Relaxed structures from a DFT study of a free-standing 1.07 nm thick (111) film of NiAl (Pm-3m); 13 atomic layers, both faces Al-terminated

They can include metastable forms, forms that only their symmetry keeps from distorting, and reference structures, such as a clean host or a free molecule. Many lattices were held, and may come from another functional.

A film (7 Al and 6 Ni atoms), relaxed in PBEsol:
13
Lattice="4.0469 0 0 2.0234 3.5047 0 0 0 24.9" pbc="T T F"
Al 0 0 7.555
Ni 2.023 1.168 8.4
Al 4.047 2.336 9.062
Ni 0 0 9.987
Al 2.023 1.168 10.817
Ni 4.047 2.336 11.589
Al 0 0 12.45
Ni 2.023 1.168 13.311
Al 4.047 2.336 14.083
Ni 0 0 14.913
Al 2.023 1.168 15.838
Ni 4.047 2.336 16.5
Al 0 0 17.345

A film (7 Al and 6 Ni atoms), relaxed in r2SCAN:
13
Lattice="4.0469 0 0 2.0235 3.5047 0 0 0 24.9" pbc="T T F"
Al 0 0 7.572
Ni 2.023 1.168 8.392
Al 4.047 2.336 9.058
Ni 0 0 9.995
Al 2.023 1.168 10.817
Ni 4.047 2.336 11.584
Al 0 0 12.45
Ni 2.023 1.168 13.316
Al 4.047 2.336 14.083
Ni 0 0 14.905
Al 2.023 1.168 15.842
Ni 4.047 2.336 16.508
Al 0 0 17.328
